Relaxed surfaces of MgAgGaTe3 (P-4)

Miller indices refer to the conventional cell with roughly a = 6.3 Å, c = 18.5 Å. A slab's termination, or an adsorbate's site, needn't be the most stable one. Unless it was free, the lattice is the bulk crystal's, which may come from another functional.

A (110) slab (12 Ag, 12 Ga, 12 Mg and 36 Te atoms), relaxed in r2SCAN+rVV10 with the first 24 atoms held:
72
Lattice="8.9111 0 0 0 18.2075 0 0 0 25.7569" pbc="T T F"
Te 2.306 10.695 11.729
Te 6.703 16.632 11.656
Mg 0 0 11.796
Mg 4.456 0 11.796
Te 2.297 4.546 11.754
Te 6.614 4.546 11.837
Ag 0 6.039 11.796
Ga 4.456 6.025 11.796
Ag 0 12.168 11.796
Ga 4.456 12.182 11.796
Te 6.606 10.695 11.862
Te 2.208 16.632 11.936
Te 4.389 7.513 13.946
Te 4.596 1.576 14.044
Te 8.771 1.576 14.004
Ag 2.228 2.967 14.024
Ga 6.683 3.128 14.024
Mg 6.683 9.006 14.024
Mg 2.228 9.202 14.024
Te 4.414 13.661 13.954
Ga 2.228 15.079 14.024
Ag 6.683 15.241 14.024
Te 0.066 7.513 14.101
Te 0.041 13.661 14.093
Te 6.953 4.547 6.689
Te 2.177 16.496 6.684
Te 6.777 10.586 6.998
Te 2.08 10.659 7.049
Te 2.2 4.367 7.303
Te 6.652 16.419 7.286
Mg 4.268 17.698 7.795
Ag 4.707 5.405 7.892
Ga 8.89 5.595 7.891
Ag 4.466 11.708 7.873
Ga 8.846 11.777 7.879
Mg 0.121 17.739 7.853
Ag 6.716 3.451 9.223
Ag 2.246 15.621 9.29
Mg 2.3 9.159 9.377
Mg 6.629 9.255 9.436
Te 4.493 1.62 9.507
Te 8.893 7.597 9.519
Te 0.027 13.757 9.533
Ga 6.652 15.073 9.519
Te 0.061 1.667 9.603
Ga 2.303 3.059 9.562
Te 4.508 7.495 9.619
Te 4.406 13.732 9.672
Te 2.258 16.651 16.117
Te 6.645 4.647 16.157
Te 6.703 10.778 16.172
Ga 0.074 12.116 16.25
Te 2.267 4.644 16.253
Ga 8.898 5.978 16.272
Te 2.327 10.759 16.334
Mg 8.901 0.049 16.379
Mg 4.456 0.11 16.428
Te 6.652 16.621 16.432
Ag 4.477 6.502 16.584
Ag 4.516 12.635 16.598
Ag 6.694 2.574 17.914
Ga 2.146 2.689 17.928
Ag 2.447 14.588 17.891
Mg 2.269 8.574 18.01
Mg 6.636 8.733 18.009
Ga 6.631 14.574 17.999
Te 8.894 13.403 18.521
Te 8.86 7.213 18.574
Te 0.104 1.441 18.777
Te 4.283 1.579 18.762
Te 4.492 7.57 19.101
Te 4.631 13.635 19.175

A (001) slab (4 Ag, 4 Ga, 4 Mg and 12 Te atoms), relaxed in r2SCAN+rVV10:
24
Lattice="6.3011 0 0 0 6.3011 0 0 0 32.4113" pbc="T T F"
Te 4.401 1.511 8.338
Te 1.9 4.79 8.338
Mg 0 3.151 9.285
Ag 0 0 9.722
Ga 3.151 3.151 9.905
Te 1.522 1.668 11.485
Te 4.779 4.633 11.485
Ag 3.151 0 13.037
Ga 0 3.151 13.037
Te 4.796 1.629 14.563
Te 1.506 4.672 14.563
Mg 0 0 16.206
Mg 3.151 3.151 16.206
Te 1.629 1.506 17.848
Te 4.672 4.796 17.848
Ga 3.151 0 19.374
Ag 0 3.151 19.375
Te 4.633 1.522 20.926
Te 1.668 4.779 20.926
Ga 3.151 3.151 22.507
Ag 0 0 22.689
Mg 3.151 0 23.127
Te 1.511 1.9 24.073
Te 4.79 4.401 24.073

A (102) slab (8 Ag, 8 Ga, 8 Mg and 24 Te atoms), relaxed in r2SCAN+rVV10 with the first 18 atoms held:
48
Lattice="6.3011 0 0 0 22.1433 0 0 0 24.8177" pbc="T T F"
Mg 3.151 7.566 10.748
Mg 0 18.557 10.693
Te 4.641 16.429 10.998
Te 1.677 5.276 11.089
Ga 3.151 3.161 11.531
Ag 0 14.325 11.595
Te 1.595 1.093 11.92
Te 4.647 12.141 11.975
Ag 0 10.005 12.437
Ag 3.151 20.997 12.381
Te 4.718 7.839 12.977
Te 1.462 18.908 12.955
Mg 0 5.612 13.227
Mg 3.151 16.764 13.283
Te 4.624 3.493 13.666
Te 1.66 14.507 13.775
Ag 0 1.38 14.13
Ga 3.151 12.399 14.093
Te 1.004 0.228 7.445
Te 4.681 11.934 7.756
Ag 2.997 1.759 8.108
Te 4.303 7.277 8.228
Te 1.469 18.003 8.36
Mg 5.69 9.573 8.544
Mg 2.602 20.482 8.662
Te 1.328 13.832 9.169
Ag 6.015 5.642 9.324
Te 4.834 3.002 9.478
Ga 2.614 15.973 9.49
Ga 0.001 0.841 9.801
Ga 3.135 11.928 9.77
Te 1.593 9.788 10.187
Te 4.822 20.831 10.214
Te 1.594 10.312 14.624
Te 4.723 21.318 14.64
Ga 3.24 8.302 15.125
Ga 6.216 19.126 15.122
Te 1.648 6.104 15.421
Mg 5.854 14.785 15.431
Mg 2.728 3.629 15.593
Te 4.596 17.192 15.636
Ga 2.619 21.497 16.12
Ag 5.763 10.399 16.313
Te 4.359 12.788 16.375
Te 1.412 1.547 16.63
Ag 6.178 7.45 16.785
Te 1.446 19.52 17.168
Te 4.023 8.65 17.56

A (110) slab (20 Ag, 20 Ga, 20 Mg and 60 Te atoms), relaxed in r2SCAN+rVV10 with the first 48 atoms held:
120
Lattice="8.9111 0 0 0 18.2075 0 0 0 34.668" pbc="T T F"
Te 4.389 7.513 13.946
Te 4.596 1.576 14.044
Te 8.771 1.576 14.004
Ag 2.228 2.967 14.024
Ga 6.683 3.128 14.024
Mg 6.683 9.006 14.024
Mg 2.228 9.202 14.024
Te 4.414 13.661 13.954
Ga 2.228 15.079 14.024
Ag 6.683 15.241 14.024
Te 0.066 7.513 14.101
Te 0.041 13.661 14.093
Te 2.248 16.632 16.111
Te 6.753 4.546 16.21
Te 6.761 10.695 16.185
Mg 0 0 16.251
Mg 4.456 0 16.251
Te 2.158 4.546 16.293
Ga 0 6.025 16.251
Ag 4.456 6.039 16.251
Te 2.15 10.695 16.318
Ga 0 12.182 16.251
Ag 4.456 12.168 16.251
Te 6.663 16.632 16.392
Te 8.845 7.513 18.401
Te 8.87 13.661 18.41
Te 0.14 1.576 18.499
Te 4.315 1.576 18.459
Ag 6.683 2.967 18.479
Ga 2.228 3.128 18.479
Mg 2.228 9.006 18.479
Mg 6.683 9.202 18.479
Te 4.497 13.661 18.549
Ga 6.683 15.079 18.479
Ag 2.228 15.241 18.479
Te 4.522 7.513 18.557
Te 2.306 10.695 20.641
Te 6.703 16.632 20.567
Mg 0 0 20.707
Mg 4.456 0 20.707
Te 2.297 4.546 20.665
Te 6.614 4.546 20.748
Ag 0 6.039 20.707
Ga 4.456 6.025 20.707
Ag 0 12.168 20.707
Ga 4.456 12.182 20.707
Te 6.606 10.695 20.773
Te 2.208 16.632 20.847
Te 6.951 4.554 6.619
Te 2.164 16.477 6.601
Te 6.776 10.553 6.932
Te 2.079 10.632 6.979
Te 2.195 4.348 7.236
Te 6.649 16.376 7.226
Mg 4.261 17.641 7.743
Ag 4.703 5.379 7.842
Ga 8.889 5.578 7.841
Ag 4.466 11.671 7.824
Ga 8.844 11.738 7.825
Mg 0.115 17.693 7.811
Ag 6.715 3.413 9.131
Ag 2.235 15.565 9.191
Mg 2.29 9.114 9.29
Te 4.496 1.591 9.426
Mg 6.624 9.206 9.36
Te 0.058 1.648 9.539
Ga 2.305 3.031 9.486
Te 8.89 7.553 9.502
Te 0.022 13.716 9.486
Ga 6.646 15.032 9.458
Te 4.496 7.461 9.574
Te 4.397 13.699 9.62
Te 2.299 10.636 11.647
Te 6.713 16.585 11.595
Mg 4.484 0.023 11.744
Te 2.301 4.487 11.696
Mg 8.906 0.022 11.759
Te 6.596 4.508 11.76
Ga 4.44 6.024 11.775
Ag 8.91 6.002 11.8
Te 6.597 10.668 11.764
Ag 0.006 12.17 11.78
Ga 4.43 12.178 11.771
Te 2.213 16.605 11.832
Ag 2.278 2.96 22.943
Ag 6.661 15.195 22.925
Te 8.777 1.575 22.992
Ga 6.64 3.113 22.953
Te 4.381 7.432 22.963
Mg 6.639 9.027 22.969
Mg 2.276 9.22 22.974
Te 4.398 13.594 22.967
Ga 2.244 15.094 22.967
Te 4.606 1.469 23.071
Te 0.063 7.536 23.059
Te 0.056 13.634 23.052
Te 6.645 4.623 25.103
Te 6.703 10.766 25.141
Te 2.241 16.633 25.087
Te 2.261 4.612 25.195
Ga 8.894 5.961 25.2
Ga 0.081 12.101 25.212
Mg 8.879 0.023 25.341
Te 2.328 10.732 25.313
Te 6.651 16.563 25.362
Mg 4.458 0.044 25.48
Ag 4.469 6.421 25.63
Ag 4.515 12.576 25.641
Ag 6.696 2.559 26.869
Ga 2.139 2.661 26.88
Ag 2.45 14.57 26.86
Mg 2.263 8.532 26.974
Mg 6.634 8.695 26.958
Ga 6.642 14.553 26.974
Te 8.853 7.169 27.52
Te 8.901 13.373 27.493
Te 0.099 1.415 27.74
Te 4.283 1.591 27.757
Te 4.489 7.575 28.101
Te 4.636 13.658 28.177
